Relaxed point defects in Ba3SnS5 (P4/ncc)

Each is one defect in a periodic cell, named by the atoms that it adds and removes. Nearby atoms may have rearranged, and its site needn't be the most stable one. Unless it was free, the lattice is the bulk crystal's, which may come from another functional.

One interstitial Sn atom (Ba24S40Sn9, charge +3, atomic moments summing to 0.7 μB), relaxed in r2SCAN:
73
Lattice="8.5008 8.5008 0 -8.5008 8.5008 0 0 0 14.5846" pbc="T T T"
Sn 2.193 6.28 0.026
Sn -2.239 10.541 0.048
Sn -1.85 2.11 0.1
Sn -6.334 6.393 0.059
S 3.435 7.81 1.373
S -3.745 11.728 1.447
S 5.148 11.771 1.524
S 1.109 13.327 1.492
S 1.247 4.787 1.623
S -5.18 7.834 1.587
S -0.88 9.267 1.569
S -0.235 1.206 1.651
S -2.007 14.855 2.974
S -2.032 6.301 3.099
Ba 3.842 5.366 3.516
Ba 1.023 7.821 3.522
Sn -2.624 8.55 3.575
Ba 5.076 9.276 3.64
Ba -5.502 10.223 3.611
Ba -0.77 11.883 3.571
Ba 3.53 13.424 3.636
Ba 0.581 15.863 3.567
Ba -0.761 3.636 3.773
S 2.174 10.607 3.872
S 1.9 3.835 5.441
S -3.324 11.919 5.645
S -0.677 0.79 5.673
S -5.105 7.753 5.676
S -0.964 8.985 5.692
S -3.322 3.407 5.795
S 0.126 5.821 5.795
S 3.537 7.532 5.793
S 0.805 13.521 5.759
Sn -2.137 10.526 7.14
Sn -1.973 2.068 7.228
Sn 2.073 6.224 7.178
Sn -6.379 6.378 7.195
Ba 2.265 10.566 7.175
Ba -2.143 14.763 7.623
Ba -2.219 6.365 7.776
Ba -6.341 10.439 7.868
S -0.739 11.744 8.645
S 5.184 9.295 8.724
S 3.381 13.538 8.724
S -0.738 3.371 8.783
S 3.369 4.99 8.763
S 1.024 7.717 8.778
S -3.387 9.313 8.776
S 0.819 16.062 8.795
S -2.089 14.776 10.844
Ba -3.453 3.46 10.938
Ba 0.812 5.025 10.908
S -2.091 6.338 10.915
Ba -4.987 7.652 10.935
Ba 3.574 7.764 10.929
Ba -0.634 9.203 10.934
Ba 7.776 9.187 10.937
Ba -3.438 11.933 10.89
Ba 0.765 13.376 10.928
S -6.331 10.56 10.984
S 2.224 10.6 11.17
S 3.497 5.12 12.994
S -3.361 9.205 13.044
S -0.772 3.486 13.078
S -4.986 5.157 13.113
S 0.783 16.055 13.103
S 0.766 7.544 13.197
S 5.381 9.246 13.182
S -0.888 11.856 13.193
Ba -6.325 10.625 14.072
Ba -2.12 6.316 14.296
Ba -2.121 14.775 14.297
Ba 2.313 10.632 14.403

One interstitial Sn atom (Ba24S40Sn9, charge +1, atomic moments summing to 0.7 μB), loosely relaxed in r2SCAN:
73
Lattice="8.5008 8.5008 0 -8.5008 8.5008 0 0 0 14.5846" pbc="T T T"
Sn -2.236 10.66 -0.001
Sn -6.455 6.51 0.051
Ba 2.327 10.593 0.101
Ba 6.356 6.449 0.177
S -3.258 3.28 1.432
S 0.944 4.827 1.449
S -0.761 9.449 1.405
S 0.891 13.472 1.434
S 3.349 7.623 1.506
S -3.763 11.617 1.546
S -5.4 7.758 1.822
Sn -6.802 10.053 1.842
S 7.753 9.149 2.032
S -2.126 6.387 3.262
Ba 0.74 7.73 3.545
Ba 3.547 13.401 3.511
S -2.19 14.723 3.453
Ba 4.992 9.205 3.631
Ba -0.757 11.93 3.589
Ba -0.891 3.594 3.747
Ba 3.527 4.991 3.703
S 2.137 10.593 3.658
Ba -3.397 9.131 3.768
Ba 0.601 15.893 4.058
S -6.449 10.485 4.186
S -3.438 3.516 5.793
S 0.723 5.215 5.798
S -4.97 7.368 5.803
S 3.464 7.66 5.753
S -0.795 9.245 5.766
S -3.328 11.917 5.811
S 7.431 9.175 5.89
S 0.732 13.391 5.923
Ba 2.136 10.583 7.013
Sn 2.088 6.479 7.263
Sn -2.02 10.602 7.283
Sn 6.254 10.641 7.312
Sn 2.142 14.704 7.33
Ba -2.166 6.36 7.512
Ba 6.321 6.357 7.461
Ba -6.354 10.605 7.45
S -0.815 3.364 8.729
S 3.369 5.124 8.715
S -7.572 7.66 8.749
S -3.404 9.342 8.726
S 0.905 7.879 8.77
S 4.845 9.501 8.822
S -0.691 11.809 8.835
S 3.357 13.388 8.858
S 2.157 2.158 10.566
S 6.404 6.417 10.618
Ba 0.702 5.169 10.712
S -2.141 6.42 10.689
Ba -4.948 7.723 10.845
Ba 7.695 9.244 10.827
Ba -3.405 12.098 10.75
Ba 3.527 7.86 11.031
Ba -0.726 9.285 11.028
Ba 0.749 13.493 11.045
Ba 4.96 12.009 11.094
S 2.087 10.677 11.503
S -0.834 3.637 12.79
S 3.641 5.291 12.992
S -3.415 9.3 13.023
S 0.72 7.481 13.109
S -1.188 12.208 13.128
S -4.946 5.404 13.191
S -7.725 7.851 13.156
S 5.305 9.264 13.172
Ba 2.262 2.529 13.459
Sn -1.666 2.075 14.567
Ba -2.016 6.254 14.582
Sn 2.136 6.275 14.565

S in place of one Ba atom (Ba23S41Sn8, charge +2), loosely relaxed in r2SCAN:
72
Lattice="8.5008 8.5008 0 -8.5008 8.5008 0 0 0 14.5846" pbc="T T T"
Sn -6.311 6.388 0.035
Sn -2.108 10.598 0.052
Ba -2.134 14.851 0.098
S 0.917 4.733 1.252
S -0.674 0.883 1.437
S 3.483 7.625 1.381
S -3.394 3.394 1.51
S -0.772 9.352 1.533
S -3.544 11.859 1.475
S 0.909 13.534 1.494
S -4.964 7.627 1.567
S -2.12 14.857 3.417
Ba -0.66 3.354 3.569
Ba 3.401 5.1 3.558
Ba 4.873 9.219 3.615
Ba -0.715 11.934 3.632
Ba 3.456 13.44 3.626
S -1.737 6.435 3.687
Ba -7.742 7.765 3.659
Ba -3.535 9.41 3.691
S 2.173 10.707 3.935
S 2.112 2.173 4.13
S 0.169 6.525 4.26
S -3.307 3.552 5.742
S 7.425 9.129 5.744
S 3.584 7.435 5.815
S -4.909 7.52 5.769
S -0.877 9.269 5.758
S -3.348 12.048 5.814
S 0.741 13.674 5.773
S 0.316 5.314 6.016
Sn -2.125 2.143 7.239
Sn -2.071 10.637 7.245
Ba 2.077 10.641 7.151
Sn -6.361 6.364 7.26
Sn 2.099 6.5 7.34
Ba -6.253 10.535 7.382
Ba -2.133 14.835 7.369
Ba -2.274 6.492 7.625
S -0.645 3.387 8.627
S 3.208 4.958 8.74
S -7.572 7.757 8.744
S 0.932 7.906 8.816
S -3.429 9.423 8.807
S 4.986 9.503 8.786
S -0.738 11.884 8.775
S 3.358 13.525 8.793
S 6.378 6.401 10.681
Ba 0.76 5.002 10.906
S -2.108 6.39 10.866
Ba -4.999 7.769 10.94
Ba 3.526 7.776 10.949
Ba 7.752 9.241 10.908
Ba -3.469 12.033 10.899
Ba 4.973 11.987 10.943
Ba -0.759 9.316 10.982
S -6.367 10.624 10.989
Ba 0.74 13.501 10.97
S 2.118 10.636 11.186
S -0.915 3.456 12.978
S 3.467 5.146 12.975
S -4.992 5.142 13.096
S -7.644 7.646 13.101
S 0.791 7.624 13.08
S -3.377 9.305 13.075
S 5.167 9.268 13.096
S -0.916 12.005 13.114
Ba -2.074 6.4 14.275
Ba -6.331 10.643 14.256
Ba 2.087 10.545 14.479
Sn -2.076 2.131 14.572
Sn 2.117 6.316 14.565

S in place of one Ba atom (Ba23S41Sn8, charge -2), loosely relaxed in r2SCAN:
72
Lattice="8.5008 8.5008 0 -8.5008 8.5008 0 0 0 14.5846" pbc="T T T"
Sn 2.114 6.193 0.033
Sn -2.152 10.73 0.044
Ba 6.318 6.401 0.192
Ba -2.188 6.56 0.163
Ba 2.068 10.393 0.256
S 1.417 4.338 1.3
S 3.422 7.635 1.396
S 0.959 13.457 1.442
S -0.654 0.964 1.478
S -5.176 7.783 1.544
S -0.848 9.463 1.524
S 5.022 11.841 1.504
S -3.585 11.927 1.503
S -0.481 6.337 2.718
S -2.102 14.894 3.387
Ba -0.65 3.551 3.631
Ba 4.929 9.226 3.621
Ba -0.737 11.99 3.619
Ba 3.451 13.469 3.622
Ba 3.314 5.186 3.71
Ba -7.779 7.812 3.71
Ba -3.575 9.451 3.718
S -2.273 6.55 3.768
S 2.188 10.729 3.763
S 2.094 2.096 4.191
S -0.859 9.335 5.707
S -3.245 3.597 5.784
S -4.808 7.406 5.795
S -3.284 12.133 5.829
S 0.727 13.721 5.765
S 3.678 7.594 5.928
S 7.405 9.106 5.882
S 0.77 5.045 6.036
Ba 2.074 10.585 6.92
Sn -2.043 10.665 7.244
Sn -6.315 6.336 7.28
Ba -1.96 6.463 7.27
Sn 2.137 6.467 7.306
Sn 6.305 10.633 7.32
Ba 2.15 2.266 7.367
Ba -2.119 14.838 7.37
S -7.421 7.838 8.738
S -3.506 9.539 8.741
S 0.958 7.925 8.765
S 4.784 9.614 8.825
S -0.637 11.802 8.793
S 3.196 13.325 8.794
S -0.746 3.223 8.854
S 3.31 5.107 8.866
S -2.103 6.418 10.522
S 6.43 6.437 10.537
Ba 0.741 5.032 10.923
Ba -4.906 7.796 10.855
Ba 7.777 9.213 10.892
Ba -3.472 12.071 10.886
Ba -3.534 3.546 10.99
Ba 3.533 7.829 10.988
Ba -0.681 9.267 11.013
Ba 0.765 13.463 10.991
S 2.124 2.149 11.082
S 2.113 10.632 11.589
S 3.57 5.292 12.942
S -1.007 3.682 13.075
S -4.855 5.399 13.065
S 5.357 9.204 13.095
S -3.295 9.309 13.056
S -1.084 12.186 13.091
S 0.732 16.077 13.082
S 0.621 7.442 13.23
Ba -6.226 10.44 14.225
Sn -2.043 2.185 14.581
Sn -6.36 6.404 14.582

S in place of one Ba atom (Ba23S41Sn8, charge -4), relaxed in r2SCAN:
72
Lattice="8.5008 8.5008 0 -8.5008 8.5008 0 0 0 14.5846" pbc="T T T"
S 0.535 4.309 0.131
Sn -2.159 10.719 0.094
Ba -2.125 14.819 0.233
Ba 2.148 10.251 0.282
Sn 1.985 6.298 0.365
Ba -1.855 6.609 0.538
S -0.664 0.957 1.422
S 3.801 7.659 1.409
S 1.024 13.288 1.384
S 5.007 11.782 1.458
S -5.271 7.72 1.622
S -0.819 9.529 1.628
S -3.636 11.877 1.561
S 0.824 6.609 2.5
Ba -0.51 3.893 3.241
S -2.012 14.863 3.475
S -2.386 6.41 3.638
Ba 3.436 5.333 3.736
Ba -7.794 7.896 3.688
Ba -3.533 9.33 3.699
Ba 5.021 9.274 3.684
Ba -0.704 11.984 3.673
Ba 3.457 13.497 3.68
S 2.108 2.228 3.922
S 2.225 10.715 3.902
S -3.003 3.57 5.686
S -0.952 9.311 5.743
S 0.663 13.813 5.746
S -3.35 12.098 5.835
S -4.967 7.594 5.852
S 0.84 5.049 5.957
S 3.738 7.56 6.024
S 7.548 9.021 6.024
Ba -1.923 6.39 7.032
Ba 2.042 10.536 6.981
Ba 2.073 2.254 7.206
Sn -2.103 2.125 7.345
Sn -6.42 6.421 7.289
Sn -2.15 10.638 7.295
Sn 2.122 6.443 7.359
Ba -2.112 14.781 7.36
S 3.064 13.269 8.641
S 0.96 8.013 8.708
S 4.806 9.612 8.806
S -3.69 9.696 8.825
S -0.658 11.748 8.776
S -0.671 3.23 8.875
S -7.423 7.821 8.896
S 3.1 5.02 8.987
S -2.103 6.45 10.367
S -2.134 14.863 10.493
Ba 4.819 12.13 10.769
Ba -4.889 7.804 10.948
Ba 7.693 9.154 10.934
Ba 3.447 7.799 11.021
Ba -0.71 9.23 11.045
Ba 0.688 13.464 10.95
Ba -3.618 12.115 11.055
S -6.398 10.572 11.339
Ba 0.705 4.898 11.448
S 2.11 10.704 11.556
S -1.436 3.195 12.628
S -4.582 5.462 13.143
S -1.101 12.107 13.077
S 0.797 15.954 13.087
S 3.553 5.364 13.191
S 5.294 8.834 13.156
S -3.268 9.199 13.208
S 0.807 7.707 13.277
Ba -6.227 10.365 14.464
Sn 6.298 10.499 14.509
Sn -6.261 6.274 14.574

S in place of one Ba atom (Ba23S41Sn8, charge +1, atomic moments summing to 0.6 μB), relaxed in r2SCAN:
72
Lattice="8.5008 8.5008 0 -8.5008 8.5008 0 0 0 14.5846" pbc="T T T"
Sn -6.296 6.386 0.038
Ba 6.329 6.36 0.138
Sn -2.082 10.611 0.077
S 0.905 4.696 1.189
S -0.681 0.884 1.448
S 3.382 7.702 1.406
S -3.557 11.84 1.489
S 5.094 11.866 1.495
S 0.981 13.499 1.524
S -4.944 7.627 1.579
S -0.706 9.419 1.577
S -2.123 14.856 3.375
Ba 3.371 5.109 3.539
Ba -0.636 3.393 3.564
Ba -4.981 5.003 3.589
S -1.781 6.412 3.65
Ba 4.991 9.139 3.597
Ba -0.777 12.042 3.636
Ba -7.734 7.781 3.656
Ba -3.509 9.406 3.718
S 2.234 10.685 4.013
S 2.128 2.175 4.117
S 0.173 6.482 4.217
S 5.057 11.927 5.686
S -4.867 7.492 5.773
S 3.546 7.462 5.818
S 7.46 9.147 5.769
S -0.836 9.315 5.754
S -3.327 12.083 5.804
S 0.785 13.668 5.751
S 0.286 5.316 6.005
Sn 6.325 10.629 7.226
Sn -2.062 10.661 7.237
Sn -6.336 6.353 7.26
Sn 2.068 6.487 7.323
Ba -6.287 10.539 7.342
Ba 2.049 10.618 7.294
Ba -2.128 14.848 7.358
Ba -2.261 6.535 7.671
S -0.727 3.379 8.639
S 3.158 4.932 8.724
S -7.516 7.773 8.739
S 0.914 7.865 8.842
S -3.448 9.448 8.785
S 4.944 9.497 8.781
S -0.722 11.869 8.794
S 3.354 13.497 8.793
S 6.38 6.401 10.601
S -2.128 6.394 10.844
Ba 0.741 4.99 10.915
Ba 3.526 7.771 10.943
Ba 7.76 9.219 10.889
Ba 4.96 11.979 10.942
Ba -3.485 12.068 10.896
Ba -4.988 7.791 10.952
Ba -0.746 9.322 10.992
S -6.365 10.629 11.036
Ba 0.736 13.512 10.973
S 2.115 10.643 11.207
S -0.944 3.423 12.947
S 3.508 5.188 13.008
S -4.968 5.176 13.085
S 0.759 7.597 13.068
S 5.187 9.219 13.093
S -3.321 9.283 13.104
S -0.943 12.044 13.127
S 0.843 16.136 13.125
Ba -6.299 10.646 14.235
Ba -2.044 6.364 14.312
Ba 2.103 10.555 14.401
Sn -2.081 2.109 14.558
Sn 2.105 6.327 14.569

S in place of one Ba atom (Ba23S41Sn8, charge -1, atomic moments summing to 0.6 μB), loosely relaxed in r2SCAN:
72
Lattice="8.5008 8.5008 0 -8.5008 8.5008 0 0 0 14.5846" pbc="T T T"
Sn -2.029 2.166 0.007
Sn 2.122 6.22 0.023
Sn -6.356 6.42 0.003
Sn -2.205 10.727 0.039
Ba 6.325 6.394 0.184
Ba 2.037 10.453 0.221
S 1.223 4.446 1.314
S 3.371 7.652 1.424
S -0.619 0.98 1.495
S -5.133 7.774 1.531
S -0.873 9.49 1.53
S -3.688 11.889 1.479
S 5.097 11.898 1.505
S 0.93 13.514 1.465
S -0.443 6.503 2.719
S 6.372 6.39 3.375
Ba 4.911 9.235 3.612
Ba -0.737 11.995 3.632
Ba 3.435 13.435 3.595
Ba -0.594 3.458 3.734
Ba 3.325 5.177 3.719
Ba -3.613 9.439 3.707
S 2.165 10.73 3.749
Ba 0.714 16.285 3.699
S -2.138 6.461 3.767
S -6.389 10.593 4.223
S -0.887 9.279 5.694
S -3.269 3.604 5.77
S -4.736 7.365 5.775
S 7.414 9.178 5.827
S -3.275 12.119 5.832
S 0.765 13.725 5.762
S 3.684 7.599 5.93
S 0.746 5.079 6.03
Ba 2.081 10.575 6.92
Sn -2.042 10.632 7.236
Sn -6.277 6.348 7.267
Sn 2.14 6.472 7.308
Sn 6.299 10.653 7.308
Ba 2.155 2.28 7.417
Ba -1.985 6.423 7.444
Ba -2.099 14.859 7.375
S -7.434 7.841 8.699
S -0.793 3.284 8.849
S 0.949 7.901 8.792
S -3.468 9.491 8.764
S 4.821 9.59 8.817
S -0.625 11.784 8.771
S 3.251 13.377 8.808
S 3.311 5.104 8.868
S -2.065 14.92 10.558
S -2.098 6.419 10.711
Ba 0.753 5.017 10.923
Ba -4.944 7.784 10.857
Ba 7.771 9.225 10.882
Ba -3.466 12.068 10.873
S 2.137 2.14 11.042
Ba 3.546 7.827 10.988
Ba -0.68 9.291 11.011
Ba 4.948 12.019 11.005
Ba 0.764 13.46 10.984
S 2.118 10.628 11.567
S -0.958 3.584 13.032
S 3.546 5.238 12.969
S -3.324 9.302 13.046
S -4.886 5.363 13.071
S 5.346 9.183 13.126
S -1.073 12.162 13.106
S 0.75 16.1 13.076
S 0.667 7.47 13.194
Ba -6.29 10.514 14.215
Ba -2.148 6.512 14.473

S in place of one Ba atom (Ba23S41Sn8, charge -3, atomic moments summing to 0.6 μB), loosely relaxed in r2SCAN:
72
Lattice="8.5008 8.5008 0 -8.5008 8.5008 0 0 0 14.5846" pbc="T T T"
Sn -2.182 10.767 0.082
S 0.486 4.298 0.225
Ba 2.134 10.285 0.247
Ba 6.278 6.292 0.276
Ba -1.953 6.642 0.281
Sn 1.857 6.291 0.36
S -0.661 0.928 1.431
S 1.049 13.333 1.428
S 3.596 7.54 1.534
S 4.982 11.712 1.465
S -5.216 7.729 1.597
S -0.844 9.546 1.578
S -3.688 11.883 1.555
S 0.627 6.716 2.603
Ba -0.497 3.774 3.299
S -2.108 6.438 3.389
S -2.04 14.859 3.48
Ba -4.928 4.981 3.638
Ba -7.771 7.864 3.668
Ba 4.993 9.25 3.712
Ba -3.514 9.363 3.681
Ba -0.672 11.979 3.674
Ba 3.393 5.253 3.804
S 2.248 10.76 3.913
S 2.13 2.185 3.999
S -3.002 3.63 5.701
S -0.933 9.28 5.73
S 0.751 13.834 5.705
S -4.74 7.476 5.833
S -3.31 12.091 5.846
S 0.813 5.034 5.994
S 3.735 7.536 6.028
S 7.515 9.067 5.959
Ba 2.056 10.556 6.999
Sn -6.319 6.428 7.246
Sn -2.108 2.146 7.332
Ba 2.099 2.284 7.315
Ba -1.862 6.385 7.3
Sn -2.1 10.622 7.284
Ba -2.055 14.791 7.314
Sn 2.118 6.439 7.363
S 0.926 7.993 8.713
S -0.599 11.779 8.722
S 3.123 13.321 8.685
S -7.392 7.859 8.792
S -3.591 9.647 8.848
S 4.806 9.616 8.79
S -0.709 3.261 8.887
S 3.082 5.021 9.003
S -2.078 6.433 10.51
S 6.368 6.369 10.46
Ba 4.81 12.09 10.813
Ba -4.903 7.796 10.932
Ba 7.687 9.127 10.899
Ba 0.69 13.468 10.943
Ba 3.441 7.783 11.006
Ba -0.722 9.278 11.018
Ba -3.625 12.128 11.057
S -6.414 10.572 11.253
Ba 0.697 4.906 11.414
S 2.088 10.692 11.552
S -1.396 3.143 12.645
S -4.621 5.448 13.134
S -3.288 9.291 13.139
S -1.12 12.188 13.095
S 0.807 15.989 13.07
S 3.472 5.359 13.197
S 0.751 7.715 13.274
S 5.181 8.823 13.252
Ba -6.237 10.364 14.387
Sn 6.306 10.472 14.521
Sn -6.279 6.299 14.574

S in place of one Sn atom (Ba24S41Sn7, charge +2), relaxed in r2SCAN:
72
Lattice="8.5008 8.5008 0 -8.5008 8.5008 0 0 0 14.5846" pbc="T T T"
Ba -2.071 6.177 0.047
Sn -6.372 6.372 0.021
Ba 6.328 6.571 0.043
S -2.125 10.619 0.001
Sn 6.375 10.622 0.001
S -0.693 9.898 1.23
S -3.56 11.349 1.222
S -0.803 0.879 1.504
S 0.984 4.936 1.484
S -5.257 7.85 1.475
S 3.26 7.813 1.487
S 5.052 11.867 1.501
S 1.001 13.401 1.47
S -2.098 6.425 3.221
S -2.151 14.826 3.217
Ba -0.73 3.535 3.635
Ba -4.974 4.994 3.622
Ba 3.541 5.017 3.605
Ba 0.713 7.731 3.616
Ba 4.978 9.214 3.637
Ba 0.725 16.254 3.625
Ba -3.507 9.164 3.673
Ba -0.742 12.087 3.675
S 2.052 10.597 3.766
S -6.303 10.651 3.765
S -3.369 3.471 5.787
S 0.704 5.201 5.784
S -4.966 7.547 5.809
S 3.545 7.541 5.777
S -0.936 9.226 5.789
S 7.617 9.281 5.782
S -3.315 12.025 5.788
S 0.727 13.704 5.81
Ba -6.356 10.637 7.044
Ba 2.106 10.613 7.047
Sn -2.125 2.124 7.292
Sn -6.371 6.377 7.314
Sn 2.126 6.375 7.266
Sn -2.127 10.625 7.291
Ba -2.134 6.396 7.539
Ba -2.118 14.853 7.542
S -0.781 3.366 8.802
S 3.293 4.972 8.775
S -7.551 7.785 8.804
S 0.956 7.776 8.776
S -3.522 9.438 8.798
S 5.033 9.381 8.8
S -0.729 11.818 8.793
S 3.295 13.46 8.806
S -2.154 6.447 10.829
S -2.095 14.802 10.829
Ba -0.716 0.728 10.948
Ba -0.659 9.239 10.906
Ba -3.592 12.011 10.908
Ba 4.966 12.019 10.949
Ba 0.745 4.975 10.962
Ba -5.016 7.791 10.972
Ba 3.505 7.774 10.959
Ba 0.766 13.459 10.976
S -6.327 10.597 11.364
S 2.078 10.654 11.36
S -0.881 3.441 13.081
S -4.935 5.238 13.096
S 3.605 5.257 13.111
S 0.657 7.495 13.112
S 5.127 9.303 13.084
S 0.697 16.018 13.099
S -2.845 9.187 13.355
S -1.402 12.051 13.354
Ba 1.924 2.071 14.535
Ba 2.321 10.673 14.538
Sn 2.128 6.372 14.565

S in place of one Sn atom (Ba24S41Sn7, charge +1, atomic moments summing to 0.6 μB), relaxed in r2SCAN:
72
Lattice="8.5008 8.5008 0 -8.5008 8.5008 0 0 0 14.5846" pbc="T T T"
Ba -2.098 6.28 0.045
Sn -6.373 6.373 0.016
Ba 6.353 6.464 0.041
S -2.125 10.622 0.001
Sn 6.375 10.624 0.001
S -0.732 9.702 1.333
S -3.52 11.542 1.337
S -0.762 0.908 1.494
S 0.996 4.93 1.484
S -5.269 7.847 1.487
S 3.251 7.823 1.486
S 5.012 11.839 1.496
S 1.017 13.403 1.484
S -2.106 6.415 3.23
S -2.144 14.836 3.227
Ba -0.735 3.534 3.631
Ba -4.968 4.998 3.633
Ba 3.544 4.992 3.599
Ba 0.711 7.755 3.608
Ba -3.51 9.192 3.634
Ba 4.984 9.216 3.634
Ba -0.743 12.058 3.631
Ba 0.718 16.252 3.636
S -6.347 10.639 3.836
S 2.096 10.61 3.837
S -3.332 3.508 5.794
S 0.696 5.223 5.784
S -4.958 7.546 5.807
S 3.554 7.518 5.778
S -0.938 9.231 5.788
S 7.58 9.244 5.79
S -3.314 12.023 5.789
S 0.715 13.701 5.804
Ba -6.356 10.621 7.057
Ba 2.104 10.635 7.06
Sn -2.126 2.124 7.293
Sn -6.374 6.375 7.305
Sn 2.126 6.374 7.279
Sn -2.127 10.626 7.292
Ba -2.118 6.395 7.527
Ba -2.13 14.854 7.53
S -0.742 3.328 8.793
S 3.297 4.961 8.78
S -7.531 7.796 8.803
S 0.954 7.788 8.778
S -3.522 9.44 8.798
S 4.993 9.42 8.794
S -0.73 11.815 8.795
S 3.274 13.45 8.806
S -2.138 6.403 10.749
S -2.112 14.845 10.752
Ba 3.502 7.781 10.949
Ba -0.715 0.732 10.951
Ba 0.749 4.967 10.951
Ba -4.994 7.789 10.978
Ba -0.693 9.241 10.951
Ba -3.558 12.007 10.955
Ba 4.965 12.016 10.953
Ba 0.743 13.458 10.983
S -6.335 10.605 11.354
S 2.087 10.644 11.351
S -0.908 3.481 13.087
S -4.924 5.251 13.099
S 3.599 5.266 13.1
S 0.656 7.483 13.098
S 5.157 9.263 13.091
S 0.68 16.001 13.098
S -1.2 12.014 13.246
S -3.044 9.225 13.252
Ba 2.033 2.098 14.539
Ba 2.217 10.649 14.537
Sn 2.127 6.374 14.568

Ba in place of one Sn atom (Ba25S40Sn7, charge -2), relaxed in r2SCAN:
72
Lattice="8.5008 8.5008 0 -8.5008 8.5008 0 0 0 14.5846" pbc="T T T"
Sn 2.143 6.369 0.026
Sn 6.366 10.628 -0.001
Ba -2.178 10.659 0.002
Ba -2.079 6.448 0.219
Ba -2.108 14.841 0.187
S -0.654 1.028 1.492
S 0.856 5.02 1.488
S -5.185 7.767 1.497
S 3.369 7.772 1.481
S 4.871 11.708 1.483
S 0.927 13.503 1.5
S -0.378 9.402 1.737
S -4.005 11.823 1.756
S -2.145 6.357 3.433
S -2.108 14.879 3.405
Ba -0.716 3.51 3.677
Ba -4.972 4.976 3.653
Ba 4.968 9.23 3.669
Ba -3.582 9.325 3.67
Ba -0.669 11.92 3.668
Ba 0.724 16.271 3.657
Ba 3.409 5.002 3.782
Ba 0.831 7.759 3.754
S 2.024 2.088 4.207
S 2.213 10.658 4.178
S -3.174 3.606 5.787
S -4.908 7.489 5.771
S 7.421 9.123 5.79
S -0.995 9.18 5.805
S -3.242 12.077 5.806
S 0.661 13.757 5.772
S 0.685 5.196 5.882
S 3.577 7.569 5.893
Sn -6.371 6.371 7.247
Ba 2.13 2.13 7.33
Ba -2.129 6.369 7.257
Sn 2.132 6.376 7.337
Sn -2.123 10.625 7.292
Ba 2.129 10.61 7.317
Sn 6.376 10.617 7.292
Ba -2.114 14.872 7.276
S -7.556 7.813 8.701
S 3.318 13.424 8.693
S -0.631 3.172 8.791
S 3.253 4.912 8.813
S 1.011 7.833 8.814
S -3.571 9.504 8.78
S 4.887 9.573 8.799
S -0.675 11.749 8.78
S -2.083 6.275 10.387
S 6.351 6.464 10.41
Ba -4.982 7.661 10.819
Ba 0.76 13.587 10.811
Ba -3.508 3.528 10.912
Ba 0.734 4.971 10.926
Ba 3.528 7.772 10.933
Ba -0.813 9.169 10.92
Ba 7.777 9.219 10.909
Ba -3.408 12.079 10.919
S 2.125 2.143 11.168
S 2.148 10.606 11.153
S -3.304 8.802 12.832
S -0.867 12.407 12.845
S -1.02 3.606 13.102
S -4.997 5.115 13.096
S 3.54 5.177 13.097
S 0.767 7.56 13.075
S 5.302 9.134 13.086
S 0.76 16.134 13.098
Ba -6.359 10.61 14.387
Ba 2.035 10.648 14.365
Sn -6.366 6.373 14.558

Ba in place of one Sn atom (Ba25S40Sn7, charge -1, atomic moments summing to 0.6 μB), loosely relaxed in r2SCAN:
72
Lattice="8.5008 8.5008 0 -8.5008 8.5008 0 0 0 14.5846" pbc="T T T"
Sn 2.146 6.373 0.061
Ba -2.101 6.862 0.286
Ba -2.587 11.591 0.463
S -0.73 0.985 1.41
S 3.126 8.039 1.415
S 0.873 13.421 1.392
S 4.856 11.729 1.495
S 0.696 5.278 1.552
S -5.168 7.577 1.599
S -0.91 9.542 1.758
S -5.047 11.091 2.053
S -2.264 14.458 2.705
S -2.11 6.295 3.524
Ba 4.976 9.163 3.539
Ba 0.619 16.153 3.465
Ba -0.703 3.485 3.626
Ba 0.72 7.839 3.633
Ba -4.951 4.956 3.689
Ba 3.448 5.022 3.724
Ba -3.488 9.129 3.817
Ba -0.527 11.879 3.816
S 2.251 10.628 4.167
S -6.489 10.445 4.293
S -3.155 3.472 5.721
S 7.446 8.94 5.745
S 0.81 5.198 5.824
S -3.207 12.091 5.779
S 0.586 13.905 5.759
S -4.781 7.383 5.898
S 3.684 7.569 5.862
S -0.869 9.202 5.915
Sn 6.404 10.488 7.204
Ba -2.032 6.272 7.295
Sn 2.212 6.403 7.3
Sn -2.083 10.673 7.307
Sn 2.142 14.842 7.281
Ba 2.166 10.499 7.351
Ba -6.279 10.669 7.535
Ba -2.098 14.859 7.616
S 3.284 13.284 8.648
S -0.713 3.243 8.678
S 3.425 5.053 8.832
S 0.978 7.741 8.813
S -7.476 7.764 8.806
S 5.054 9.381 8.808
S -3.5 9.54 8.805
S -0.679 11.89 8.762
S -2.094 6.353 10.474
Ba 0.683 5.04 10.839
S 6.43 6.451 10.8
Ba -0.692 0.772 10.863
S 2.109 2.208 10.883
Ba -3.464 3.508 10.86
Ba 0.872 13.494 10.882
Ba -4.833 7.769 10.965
Ba 3.525 7.759 10.981
Ba -0.771 9.307 11.034
Ba -3.422 12.017 10.996
S 2.213 10.569 11.063
S -0.743 12.04 12.842
S -0.838 3.532 13.05
S 0.832 7.493 12.994
S -7.53 7.569 13.001
S 5.294 9.319 12.978
S -3.423 9.409 13.047
S -4.819 5.158 13.057
S 3.696 5.107 13.339
Ba -6.467 10.453 14.044
Ba -1.826 15.167 14.179
Ba 1.848 10.633 14.303
Sn -2.15 2.257 14.549
Sn 2.242 14.745 14.572
